Relaxed structures from a DFT study of interstitial H at the Σ7 (321)[-111] symmetric tilt grain boundary in CsCl-type NiAl

They can include metastable forms and reference structures, such as a clean host or a free molecule. Learned potentials proposed many of the starting structures, and made any amorphous part.

A periodic cell (Al102HNi102), relaxed in r2SCAN with the first 30 atoms held:
205
Lattice="8.267 -6.1864 0 6.6136 6.1864 0 0 0 26.4882" pbc="T T T"
Ni 4.889 -1.065 0.619
Ni 9.85 -1.065 0.619
Al 2.415 -1.02 0.623
Al 7.375 -1.02 0.623
Al 12.336 -1.02 0.623
Ni 6.543 5.121 0.619
Al 7.396 -4.945 1.087
Al 4.09 1.241 1.087
Al 9.05 1.241 1.087
Ni 1.607 1.285 1.193
Ni 6.567 1.285 1.193
Ni 11.527 1.285 1.193
Al 2.444 1.019 24.663
Al 7.404 1.019 24.663
Al 12.364 1.019 24.663
Ni 3.351 -1.249 24.97
Al 5.839 -1.201 24.968
Ni 8.311 -1.249 24.97
Al 10.8 -1.201 24.968
Ni 13.272 -1.249 24.97
Al 7.493 4.985 24.968
Ni 8.145 -5.233 25.117
Ni 4.839 0.953 25.117
Ni 9.799 0.953 25.117
Ni 6.596 -3.211 26.038
Al 9.125 -3.242 26.006
Al 5.818 2.944 26.006
Al 10.779 2.944 26.006
Ni 3.29 2.975 26.038
Ni 8.25 2.975 26.038
Ni 6.427 -2.782 2.067
Ni 11.389 -2.781 2.072
Al 3.991 -2.743 2.135
Al 8.953 -2.744 2.137
Al 5.645 3.444 2.138
Ni 8.082 3.405 2.068
Al 0.764 -0.5 2.797
Ni 3.261 -0.467 2.775
Al 5.724 -0.499 2.795
Ni 8.222 -0.466 2.773
Al 10.686 -0.501 2.798
Ni 13.181 -0.469 2.776
Ni 8.14 -4.512 3.529
Ni 4.834 1.677 3.53
Ni 9.793 1.676 3.525
Al 2.365 1.675 3.56
Al 7.324 1.677 3.555
Al 12.284 1.674 3.556
Al 7.335 -2.284 4.309
Al 12.298 -2.283 4.323
Al 8.99 3.903 4.316
Ni 4.869 -2.288 4.356
Ni 9.831 -2.292 4.36
Ni 6.526 3.896 4.361
Ni 1.565 -0.08 5.075
Al 4.043 -0.071 5.092
Ni 6.525 -0.073 5.067
Al 9.004 -0.075 5.087
Ni 11.484 -0.076 5.078
Al 13.962 -0.079 5.095
Ni 6.517 -4.051 5.854
Al 8.994 -4.07 5.86
Ni 3.208 2.136 5.869
Al 5.685 2.124 5.863
Ni 8.17 2.134 5.856
Al 10.647 2.122 5.856
Ni 3.238 -1.857 6.604
Ni 8.19 -1.864 6.586
Al 5.711 -1.833 6.624
Al 10.668 -1.841 6.639
Ni 4.885 4.326 6.623
Al 7.36 4.343 6.636
Al 2.359 0.362 7.348
Al 7.314 0.366 7.34
Al 12.28 0.365 7.349
Ni 8.132 -5.84 7.404
Ni 4.824 0.356 7.402
Ni 9.778 0.355 7.394
Al 7.348 -3.619 8.135
Al 9 2.58 8.138
Ni 4.879 -3.554 8.169
Ni 9.826 -3.583 8.194
Al 4.04 2.574 8.159
Ni 6.522 2.609 8.198
Ni 6.592 -1.416 8.911
Al 9.006 -1.391 8.918
Ni 8.256 4.767 8.912
Al 4.081 -1.385 8.966
Ni 11.539 -1.399 8.957
Al 5.727 4.799 8.976
Al 8.964 -5.457 9.633
Al 5.655 0.742 9.631
Ni 3.119 0.777 9.601
Ni 8.08 0.799 9.584
Al 10.619 0.815 9.595
Ni 13.045 0.801 9.6
H 10.648 -1.144 10.32
Ni 8.217 -3.171 10.392
Ni 4.916 3.037 10.431
Ni 9.875 3.045 10.418
Al 5.74 -3.05 10.483
Al 10.702 -3.111 10.493
Al 7.392 3.142 10.495
Al 2.515 -1.018 11.424
Al 7.493 -1.021 11.408
Al 12.493 -1.018 11.521
Al 7.393 -4.98 11.727
Ni 1.606 1.235 11.737
Al 4.086 1.193 11.731
Ni 6.577 1.244 11.722
Al 9.047 1.199 11.716
Ni 11.536 1.258 11.724
Ni 5.093 -0.956 11.881
Ni 10.078 -0.937 11.987
Ni 6.746 5.238 11.957
Ni 6.632 -2.971 12.793
Al 9.061 -2.953 12.76
Ni 11.596 -2.988 12.81
Al 4.104 -2.943 12.767
Al 5.767 3.219 12.777
Ni 8.29 3.207 12.802
Ni 8.341 -5.127 13.872
Al 2.549 1.011 13.875
Al 7.513 1.014 13.866
Al 12.468 1.016 13.868
Ni 5.037 1.057 13.871
Ni 9.997 1.061 13.867
Al 5.837 -1.248 14.339
Ni 8.322 -1.294 14.44
Al 10.805 -1.257 14.376
Ni 13.288 -1.292 14.436
Al 7.496 4.934 14.36
Ni 3.362 -1.292 14.451
Ni 6.803 -3.414 15.32
Ni 3.497 2.767 15.332
Ni 8.455 2.768 15.328
Al 9.238 -3.448 15.388
Al 5.93 2.736 15.395
Al 10.89 2.739 15.388
Ni 1.707 0.467 16.031
Ni 6.67 0.465 16.023
Al 9.163 0.494 16.047
Ni 11.63 0.471 16.028
Al 14.122 0.496 16.049
Al 4.203 0.493 16.051
Al 2.597 -1.678 16.809
Ni 5.091 -1.68 16.779
Al 7.558 -1.677 16.804
Ni 10.049 -1.681 16.788
Al 12.518 -1.676 16.806
Ni 6.743 4.507 16.785
Al 5.888 -3.901 17.57
Ni 8.353 -3.895 17.614
Al 2.58 2.283 17.574
Ni 5.045 2.292 17.616
Al 7.541 2.282 17.572
Ni 10.006 2.29 17.614
Al 0.913 0.078 18.343
Ni 3.39 0.079 18.324
Al 5.874 0.078 18.34
Ni 8.351 0.079 18.321
Al 10.834 0.078 18.342
Ni 13.31 0.081 18.321
Al 4.226 -2.116 19.11
Ni 6.702 -2.128 19.107
Al 9.186 -2.116 19.113
Ni 11.662 -2.128 19.109
Al 5.879 4.072 19.112
Ni 8.355 4.058 19.108
Al 7.509 -4.339 19.886
Ni 9.979 -4.321 19.861
Al 4.202 1.847 19.887
Al 9.162 1.847 19.886
Ni 6.673 1.866 19.858
Ni 11.633 1.866 19.858
Al 2.593 -0.357 20.596
Al 7.553 -0.357 20.595
Al 12.513 -0.356 20.596
Ni 5.087 -0.346 20.647
Ni 10.047 -0.346 20.649
Ni 6.74 5.841 20.649
Al 5.872 -2.563 21.395
Ni 8.353 -2.602 21.439
Al 10.832 -2.564 21.396
Ni 5.045 3.586 21.439
Al 7.525 3.623 21.395
Ni 10.006 3.585 21.439
Ni 6.616 -4.763 22.162
Al 9.136 -4.795 22.218
Ni 3.309 1.423 22.163
Al 5.829 1.392 22.217
Ni 8.269 1.423 22.161
Al 10.789 1.392 22.217
Ni 1.839 -0.785 22.845
Ni 6.799 -0.785 22.845
Ni 11.76 -0.784 22.845
Al 4.261 -0.731 22.878
Al 9.221 -0.731 22.879
Al 5.914 5.456 22.879
Al 7.482 -3.129 23.731
Ni 4.997 -3.03 23.659
Ni 9.957 -3.03 23.66
Al 4.175 3.057 23.731
Al 9.135 3.057 23.731
Ni 6.651 3.156 23.66

A periodic cell (Al102HNi102), relaxed in r2SCAN with the first 30 atoms held:
205
Lattice="8.267 -6.1864 0 6.6136 6.1864 0 0 0 26.4882" pbc="T T T"
Ni 4.889 -1.065 0.619
Ni 9.85 -1.065 0.619
Al 2.415 -1.02 0.623
Al 7.375 -1.02 0.623
Al 12.336 -1.02 0.623
Ni 6.543 5.121 0.619
Al 7.396 -4.945 1.087
Al 4.09 1.241 1.087
Al 9.05 1.241 1.087
Ni 1.607 1.285 1.193
Ni 6.567 1.285 1.193
Ni 11.527 1.285 1.193
Al 2.444 1.019 24.663
Al 7.404 1.019 24.663
Al 12.364 1.019 24.663
Ni 3.351 -1.249 24.97
Al 5.839 -1.201 24.968
Ni 8.311 -1.249 24.97
Al 10.8 -1.201 24.968
Ni 13.272 -1.249 24.97
Al 7.493 4.985 24.968
Ni 8.145 -5.233 25.117
Ni 4.839 0.953 25.117
Ni 9.799 0.953 25.117
Ni 6.596 -3.211 26.038
Al 9.125 -3.242 26.006
Al 5.818 2.944 26.006
Al 10.779 2.944 26.006
Ni 3.29 2.975 26.038
Ni 8.25 2.975 26.038
Ni 6.431 -2.783 2.07
Ni 11.392 -2.783 2.07
Al 3.996 -2.745 2.133
Al 8.957 -2.745 2.138
Al 5.647 3.442 2.136
Ni 8.082 3.404 2.065
Al 0.768 -0.501 2.796
Ni 3.265 -0.468 2.773
Al 5.729 -0.503 2.795
Ni 8.225 -0.47 2.773
Al 10.689 -0.505 2.798
Ni 13.185 -0.472 2.777
Ni 8.147 -4.515 3.53
Ni 4.839 1.672 3.526
Ni 9.799 1.672 3.523
Al 2.371 1.673 3.558
Al 7.33 1.672 3.551
Al 12.292 1.67 3.555
Al 7.344 -2.289 4.316
Al 12.303 -2.292 4.32
Al 8.994 3.899 4.303
Ni 4.877 -2.297 4.352
Ni 9.836 -2.296 4.365
Ni 6.529 3.892 4.358
Ni 1.578 -0.081 5.071
Al 4.055 -0.079 5.088
Ni 6.538 -0.079 5.067
Al 9.015 -0.081 5.088
Ni 11.498 -0.086 5.073
Al 13.975 -0.082 5.094
Ni 8.181 2.132 5.847
Ni 6.527 -4.064 5.859
Al 9.006 -4.073 5.862
Ni 3.222 2.122 5.867
Al 5.697 2.114 5.857
Al 10.66 2.108 5.852
Ni 3.24 -1.875 6.572
Al 5.722 -1.852 6.616
Ni 8.205 -1.864 6.606
Al 10.681 -1.852 6.635
Ni 4.903 4.317 6.609
Al 7.375 4.346 6.63
Al 12.298 0.349 7.348
Al 7.339 0.363 7.337
Ni 8.154 -5.838 7.406
Ni 4.846 0.343 7.402
Ni 9.807 0.344 7.397
Al 2.376 0.353 7.353
Al 7.361 -3.622 8.145
Al 9.009 2.563 8.128
Ni 4.883 -3.605 8.178
Ni 9.841 -3.587 8.192
Al 4.051 2.558 8.153
Ni 6.538 2.624 8.174
Al 4.083 -1.432 8.88
Ni 6.613 -1.417 8.881
Ni 11.572 -1.431 8.912
Ni 8.268 4.762 8.922
Al 9.049 -1.391 8.962
Al 5.742 4.806 8.968
Al 8.972 -5.448 9.641
Ni 3.148 0.737 9.628
Al 10.62 0.726 9.635
Al 5.697 0.766 9.61
Ni 8.098 0.797 9.592
Ni 13.04 0.797 9.6
Ni 8.216 -3.143 10.411
Ni 4.92 3.047 10.411
Ni 9.852 3.019 10.387
Al 5.723 -3.025 10.485
Al 10.692 -3.048 10.49
Al 7.385 3.142 10.485
H 4.158 -0.279 10.69
Al 7.442 -0.998 11.398
Al 12.412 -1 11.412
Al 2.456 -1.032 11.494
Al 7.371 -4.958 11.727
Al 9.028 1.209 11.727
Ni 1.595 1.264 11.735
Ni 6.561 1.281 11.73
Ni 11.516 1.271 11.723
Al 4.076 1.283 11.764
Ni 10.019 -0.939 11.899
Ni 6.687 5.251 11.9
Ni 5.056 -0.898 12.018
Al 4.074 -2.944 12.758
Ni 6.598 -2.946 12.802
Al 9.029 -2.928 12.765
Ni 11.554 -2.935 12.816
Ni 8.25 3.208 12.809
Al 5.729 3.261 12.776
Ni 8.322 -5.114 13.87
Al 2.532 1.029 13.872
Al 7.49 1.015 13.871
Al 12.451 1.032 13.867
Ni 5.024 1.076 13.888
Ni 9.976 1.077 13.871
Al 7.467 4.953 14.346
Ni 3.337 -1.278 14.418
Al 5.822 -1.241 14.39
Al 10.773 -1.224 14.352
Ni 8.302 -1.28 14.459
Ni 13.257 -1.273 14.451
Ni 6.789 -3.405 15.328
Ni 3.482 2.786 15.327
Ni 8.441 2.784 15.326
Al 9.225 -3.435 15.387
Al 5.918 2.754 15.394
Al 10.875 2.755 15.388
Ni 1.691 0.478 16.025
Ni 6.653 0.483 16.036
Ni 11.613 0.484 16.026
Al 14.106 0.508 16.049
Al 4.184 0.506 16.053
Al 9.147 0.509 16.05
Al 2.583 -1.664 16.802
Ni 5.073 -1.67 16.793
Al 7.543 -1.666 16.813
Ni 10.036 -1.668 16.782
Al 12.503 -1.663 16.809
Ni 6.729 4.521 16.782
Al 5.875 -3.892 17.573
Ni 8.341 -3.885 17.613
Al 2.568 2.295 17.571
Ni 5.034 2.303 17.616
Al 7.529 2.298 17.574
Ni 9.995 2.304 17.612
Al 0.902 0.088 18.342
Ni 3.378 0.089 18.324
Al 5.861 0.088 18.346
Ni 8.339 0.092 18.323
Al 10.822 0.089 18.342
Ni 13.299 0.09 18.324
Al 4.215 -2.107 19.115
Ni 6.692 -2.12 19.112
Al 9.176 -2.106 19.111
Ni 11.652 -2.119 19.108
Al 5.87 4.081 19.112
Ni 8.345 4.069 19.108
Al 7.501 -4.331 19.887
Ni 9.972 -4.312 19.858
Al 4.194 1.856 19.887
Ni 6.665 1.876 19.861
Al 9.155 1.857 19.886
Ni 11.626 1.874 19.86
Al 2.585 -0.349 20.597
Al 7.545 -0.349 20.597
Ni 10.038 -0.338 20.648
Al 12.505 -0.35 20.597
Ni 6.732 5.847 20.649
Ni 5.079 -0.339 20.651
Al 5.866 -2.558 21.398
Ni 8.347 -2.595 21.439
Al 10.826 -2.557 21.396
Ni 5.041 3.591 21.44
Al 7.52 3.63 21.396
Ni 10.001 3.591 21.442
Ni 6.612 -4.758 22.162
Al 9.132 -4.79 22.217
Ni 3.305 1.429 22.161
Al 5.825 1.397 22.218
Ni 8.265 1.429 22.161
Al 10.785 1.396 22.218
Ni 1.836 -0.779 22.846
Ni 6.796 -0.779 22.846
Ni 11.757 -0.781 22.846
Al 4.257 -0.726 22.881
Al 9.218 -0.726 22.88
Al 5.911 5.46 22.88
Al 7.48 -3.127 23.731
Ni 4.995 -3.029 23.661
Ni 9.955 -3.028 23.66
Al 4.173 3.059 23.731
Al 9.133 3.059 23.732
Ni 6.648 3.158 23.66

A slab (Al102HNi102), relaxed in r2SCAN with the first 30 atoms held:
205
Lattice="8.267 -6.1864 0 6.6136 6.1864 0 0 0 38.38" pbc="T T F"
Al 2.469 1.008 17.353
Al 7.429 1.008 17.353
Al 12.389 1.008 17.353
Ni 3.372 -1.266 17.664
Ni 8.333 -1.266 17.664
Ni 13.293 -1.266 17.664
Al 5.861 -1.213 17.665
Al 10.822 -1.213 17.665
Al 7.515 4.973 17.665
Ni 8.164 -5.253 17.869
Ni 4.858 0.933 17.869
Ni 9.818 0.933 17.869
Al 9.157 -3.253 18.703
Ni 6.627 -3.219 18.742
Al 5.85 2.933 18.703
Al 10.81 2.933 18.703
Ni 3.32 2.967 18.742
Ni 8.281 2.967 18.742
Ni 4.914 -1.077 19.807
Ni 9.875 -1.077 19.807
Al 2.439 -1.022 19.806
Al 7.399 -1.022 19.806
Al 12.36 -1.022 19.806
Ni 6.568 5.109 19.807
Al 7.417 -4.951 20.29
Al 4.11 1.235 20.29
Al 9.071 1.235 20.29
Ni 1.628 1.28 20.394
Ni 6.588 1.28 20.394
Ni 11.548 1.28 20.394
H 11.062 1.208 5.387
Al 12.468 0.951 6.435
Al 2.557 0.932 6.491
Al 7.548 0.943 6.489
Ni 8.286 -5.303 6.643
Ni 10.003 0.884 6.563
Ni 4.997 0.87 6.652
Al 5.898 -1.274 7.122
Al 7.546 4.926 7.107
Al 10.853 -1.268 7.159
Ni 3.411 -1.192 7.319
Ni 8.382 -1.179 7.312
Ni 13.321 -1.17 7.318
Al 9.192 -3.426 7.822
Al 5.886 2.765 7.816
Ni 6.734 -3.434 7.949
Ni 3.438 2.758 7.943
Ni 8.396 2.78 7.944
Al 10.838 2.753 7.868
Al 4.214 0.535 8.794
Al 9.191 0.549 8.761
Al 14.141 0.537 8.788
Ni 1.724 0.55 8.773
Ni 6.687 0.552 8.771
Ni 11.67 0.552 8.766
Al 2.572 -1.677 9.494
Ni 5.061 -1.705 9.479
Al 7.532 -1.677 9.484
Ni 10.014 -1.716 9.483
Al 12.491 -1.689 9.493
Ni 6.71 4.481 9.457
Al 5.892 -3.88 10.246
Al 2.589 2.302 10.236
Al 7.549 2.305 10.231
Ni 8.384 -3.878 10.25
Ni 5.084 2.302 10.264
Ni 10.037 2.305 10.277
Al 0.907 0.079 11.031
Ni 3.385 0.08 11.034
Al 5.872 0.081 11.033
Ni 8.354 0.083 11.013
Al 10.829 0.079 11.024
Ni 13.296 0.081 11.014
Al 4.227 -2.115 11.806
Ni 6.704 -2.127 11.774
Al 9.185 -2.116 11.802
Ni 11.663 -2.134 11.78
Al 5.88 4.072 11.796
Ni 8.353 4.058 11.772
Ni 9.996 -4.318 12.54
Ni 6.693 1.871 12.543
Al 7.524 -4.333 12.552
Al 4.22 1.853 12.556
Al 9.178 1.856 12.558
Ni 11.649 1.868 12.552
Al 2.591 -0.362 13.292
Al 7.555 -0.358 13.285
Al 12.514 -0.36 13.286
Ni 5.082 -0.338 13.338
Ni 10.044 -0.338 13.333
Ni 6.733 5.848 13.332
Al 5.886 -2.559 14.08
Ni 8.364 -2.602 14.124
Al 10.844 -2.561 14.08
Ni 5.057 3.584 14.125
Al 7.539 3.63 14.078
Ni 10.02 3.583 14.134
Ni 6.634 -4.763 14.834
Ni 3.329 1.425 14.839
Ni 8.287 1.426 14.833
Al 9.157 -4.797 14.894
Al 5.851 1.39 14.897
Al 10.809 1.388 14.901
Ni 1.858 -0.791 15.544
Ni 6.815 -0.791 15.539
Ni 11.776 -0.792 15.539
Al 4.279 -0.73 15.576
Al 9.237 -0.731 15.573
Al 5.932 5.456 15.573
Ni 5.026 -3.039 16.349
Ni 9.986 -3.039 16.346
Ni 6.679 3.149 16.345
Al 7.508 -3.15 16.428
Al 4.202 3.038 16.428
Al 9.161 3.037 16.429
Al 4.009 -2.751 21.327
Ni 6.446 -2.78 21.261
Al 8.969 -2.751 21.327
Ni 11.406 -2.78 21.26
Al 5.662 3.436 21.327
Ni 8.1 3.406 21.26
Al 0.785 -0.502 21.992
Ni 3.281 -0.479 21.967
Al 5.745 -0.502 21.992
Ni 8.242 -0.479 21.967
Al 10.706 -0.502 21.992
Ni 13.202 -0.479 21.967
Ni 8.153 -4.515 22.727
Ni 4.847 1.671 22.726
Ni 9.807 1.671 22.727
Al 2.382 1.668 22.752
Al 7.342 1.668 22.752
Al 12.302 1.669 22.752
Ni 4.891 -2.287 23.544
Al 7.354 -2.288 23.515
Ni 9.851 -2.286 23.543
Al 12.314 -2.288 23.515
Ni 6.545 3.9 23.544
Al 9.008 3.899 23.515
Ni 1.59 -0.088 24.286
Al 4.061 -0.08 24.293
Ni 6.55 -0.088 24.286
Al 9.021 -0.08 24.293
Ni 11.511 -0.088 24.286
Al 13.982 -0.08 24.293
Al 9.001 -4.068 25.035
Al 5.694 2.118 25.035
Al 10.654 2.118 25.035
Ni 6.524 -4.063 25.052
Ni 3.216 2.123 25.051
Ni 8.177 2.123 25.051
Ni 3.232 -1.85 25.814
Al 5.712 -1.847 25.832
Ni 8.192 -1.85 25.814
Al 10.672 -1.847 25.832
Ni 4.885 4.337 25.814
Al 7.366 4.34 25.832
Ni 8.177 -5.825 26.602
Al 2.396 0.36 26.587
Ni 4.87 0.362 26.602
Al 7.357 0.36 26.587
Ni 9.83 0.362 26.602
Al 12.317 0.36 26.588
Ni 4.846 -3.622 27.324
Al 7.337 -3.621 27.339
Ni 9.806 -3.622 27.323
Al 4.03 2.565 27.339
Ni 6.5 2.565 27.323
Al 8.99 2.565 27.339
Al 4.062 -1.402 28.135
Ni 6.554 -1.397 28.135
Al 9.022 -1.401 28.136
Ni 11.515 -1.398 28.135
Al 5.715 4.785 28.136
Ni 8.208 4.789 28.135
Al 9.005 -5.382 28.884
Ni 3.229 0.773 28.905
Al 5.698 0.804 28.884
Ni 8.189 0.773 28.905
Al 10.658 0.804 28.884
Ni 13.15 0.773 28.905
Al 5.678 -3.171 29.576
Ni 8.151 -3.157 29.598
Al 10.638 -3.171 29.575
Ni 4.844 3.03 29.598
Al 7.331 3.016 29.575
Ni 9.805 3.03 29.598
Ni 4.91 -0.94 30.438
Ni 9.871 -0.939 30.438
Ni 6.564 5.247 30.438
Al 2.4 -0.943 30.556
Al 7.36 -0.943 30.556
Al 12.32 -0.943 30.556
Ni 1.573 1.298 31.057
Ni 6.534 1.298 31.057
Ni 11.494 1.298 31.057
Al 7.366 -4.97 31.259
Al 4.059 1.216 31.259
Al 9.019 1.216 31.259
Ni 6.456 -2.831 31.721
Ni 11.417 -2.831 31.721
Ni 8.11 3.356 31.721
Al 4.022 -2.768 31.886
Al 8.982 -2.768 31.886
Al 5.676 3.419 31.886

A slab (Al102HNi102), relaxed in r2SCAN with the first 30 atoms held:
205
Lattice="8.267 -6.1864 0 6.6136 6.1864 0 0 0 38.38" pbc="T T F"
Al 2.469 1.008 17.353
Al 7.429 1.008 17.353
Al 12.389 1.008 17.353
Ni 3.372 -1.266 17.664
Ni 8.333 -1.266 17.664
Ni 13.293 -1.266 17.664
Al 5.861 -1.213 17.665
Al 10.822 -1.213 17.665
Al 7.515 4.973 17.665
Ni 8.164 -5.253 17.869
Ni 4.858 0.933 17.869
Ni 9.818 0.933 17.869
Al 9.157 -3.253 18.703
Ni 6.627 -3.219 18.742
Al 5.85 2.933 18.703
Al 10.81 2.933 18.703
Ni 3.32 2.967 18.742
Ni 8.281 2.967 18.742
Ni 4.914 -1.077 19.807
Ni 9.875 -1.077 19.807
Al 2.439 -1.022 19.806
Al 7.399 -1.022 19.806
Al 12.36 -1.022 19.806
Ni 6.568 5.109 19.807
Al 7.417 -4.951 20.29
Al 4.11 1.235 20.29
Al 9.071 1.235 20.29
Ni 1.628 1.28 20.394
Ni 6.588 1.28 20.394
Ni 11.548 1.28 20.394
Al 2.546 0.943 6.488
Al 7.506 0.943 6.488
Al 12.466 0.943 6.488
Ni 8.287 -5.304 6.647
Ni 4.98 0.882 6.647
Ni 9.94 0.882 6.647
Al 5.888 -1.258 7.114
Al 10.848 -1.258 7.114
Al 7.541 4.929 7.114
Ni 3.403 -1.18 7.312
Ni 8.363 -1.18 7.312
Ni 13.323 -1.18 7.312
Al 9.188 -3.423 7.82
Al 5.882 2.764 7.82
Al 10.842 2.764 7.82
Ni 6.739 -3.414 7.937
Ni 3.433 2.773 7.937
Ni 8.393 2.773 7.937
Al 4.208 0.54 8.791
Al 9.168 0.54 8.791
Al 14.128 0.54 8.791
Ni 1.719 0.552 8.775
Ni 6.679 0.552 8.775
Ni 11.64 0.552 8.775
Al 2.571 -1.678 9.488
Ni 5.059 -1.709 9.463
Al 7.531 -1.678 9.488
Ni 10.019 -1.709 9.463
Al 12.491 -1.678 9.488
Ni 6.712 4.478 9.463
Al 5.895 -3.881 10.235
Al 2.588 2.306 10.235
Al 7.549 2.306 10.235
Ni 8.39 -3.88 10.258
Ni 5.083 2.307 10.258
Ni 10.043 2.307 10.258
Al 0.907 0.079 11.031
Ni 3.384 0.08 11.031
Al 5.867 0.079 11.031
Ni 8.344 0.08 11.031
Al 10.827 0.079 11.031
Ni 13.305 0.08 11.031
Al 4.228 -2.115 11.799
Ni 6.704 -2.13 11.772
Al 9.188 -2.115 11.799
Ni 11.664 -2.13 11.773
Al 5.881 4.072 11.799
Ni 8.358 4.057 11.772
Ni 9.999 -4.317 12.544
Ni 6.692 1.87 12.544
Ni 11.652 1.87 12.544
Al 7.526 -4.331 12.554
Al 4.22 1.856 12.553
Al 9.18 1.856 12.553
Al 2.591 -0.36 13.29
Al 7.551 -0.36 13.29
Al 12.512 -0.36 13.29
Ni 5.079 -0.337 13.335
Ni 10.039 -0.337 13.335
Ni 6.733 5.849 13.335
Al 5.884 -2.558 14.078
Ni 8.364 -2.602 14.127
Al 10.844 -2.558 14.078
Ni 5.057 3.584 14.127
Al 7.538 3.628 14.078
Ni 10.018 3.584 14.127
Ni 6.634 -4.76 14.834
Ni 3.327 1.426 14.834
Ni 8.287 1.426 14.834
Al 9.156 -4.796 14.897
Al 5.849 1.39 14.897
Al 10.809 1.39 14.897
Ni 1.854 -0.791 15.539
Ni 6.814 -0.791 15.54
Ni 11.774 -0.791 15.539
Al 4.277 -0.73 15.574
Al 9.237 -0.73 15.574
Al 5.93 5.456 15.574
Ni 5.026 -3.039 16.346
Ni 9.986 -3.039 16.346
Ni 6.679 3.148 16.346
Al 7.508 -3.149 16.428
Al 4.201 3.037 16.428
Al 9.161 3.037 16.428
Al 4.008 -2.751 21.327
Ni 6.446 -2.781 21.26
Al 8.969 -2.751 21.327
Ni 11.406 -2.78 21.26
Al 5.661 3.436 21.327
Ni 8.099 3.406 21.26
Al 0.786 -0.503 21.992
Ni 3.282 -0.479 21.966
Al 5.745 -0.503 21.992
Ni 8.241 -0.479 21.968
Al 10.706 -0.503 21.992
Ni 13.202 -0.479 21.967
Ni 8.154 -4.517 22.727
Ni 4.847 1.67 22.728
Ni 9.806 1.671 22.729
Al 2.383 1.668 22.752
Al 7.342 1.667 22.75
Al 12.302 1.668 22.751
Ni 4.891 -2.287 23.544
Al 7.355 -2.29 23.515
Ni 9.853 -2.289 23.543
Al 12.315 -2.289 23.516
Ni 6.545 3.898 23.544
Al 9.008 3.898 23.515
Ni 1.591 -0.089 24.284
Al 4.062 -0.081 24.293
Ni 6.555 -0.091 24.284
Al 9.023 -0.083 24.293
Ni 11.513 -0.089 24.287
Al 13.983 -0.082 24.294
Al 9 -4.071 25.033
Al 5.695 2.116 25.035
Ni 8.179 2.119 25.048
Al 10.655 2.117 25.035
Ni 6.523 -4.065 25.053
Ni 3.216 2.121 25.055
Ni 8.191 -1.853 25.812
Ni 3.234 -1.849 25.815
Al 5.713 -1.846 25.833
Al 10.673 -1.848 25.832
Ni 4.887 4.337 25.816
Al 7.367 4.339 25.83
Ni 8.178 -5.829 26.604
Al 2.397 0.357 26.591
Ni 4.869 0.366 26.601
Al 7.358 0.356 26.589
Ni 9.831 0.362 26.601
Al 12.319 0.36 26.589
Ni 4.846 -3.622 27.323
Al 7.338 -3.626 27.341
Ni 9.803 -3.627 27.313
Al 4.032 2.565 27.342
Ni 6.5 2.565 27.316
Al 8.99 2.563 27.338
Al 4.062 -1.401 28.135
Ni 6.556 -1.404 28.139
Al 9.024 -1.403 28.131
Ni 11.52 -1.392 28.131
Al 5.716 4.779 28.144
Ni 8.206 4.785 28.132
Al 9.008 -5.39 28.894
Ni 3.228 0.775 28.924
Al 5.707 0.803 28.877
Ni 8.196 0.769 28.911
Al 10.662 0.8 28.885
Ni 13.152 0.765 28.91
Al 10.636 -3.162 29.549
Al 5.683 -3.179 29.574
Ni 8.165 -3.168 29.599
Ni 4.829 3.023 29.614
Al 7.33 3.018 29.573
Ni 9.805 3.026 29.593
Ni 4.916 -0.957 30.434
Ni 9.873 -0.952 30.443
Al 2.398 -0.951 30.548
Al 7.352 -0.939 30.545
Ni 6.562 5.243 30.452
Al 12.315 -0.955 30.576
Ni 1.604 1.315 31.09
Ni 6.556 1.301 31.055
Ni 11.5 1.297 31.057
Al 4.118 1.189 31.221
Al 7.363 -4.976 31.259
Al 9.031 1.212 31.26
Ni 11.399 -2.896 31.733
Ni 6.46 -2.833 31.726
Ni 8.116 3.35 31.722
Al 4.022 -2.773 31.885
Al 8.937 -2.719 31.868
Al 5.684 3.414 31.895
H 10.387 -3.988 32.442
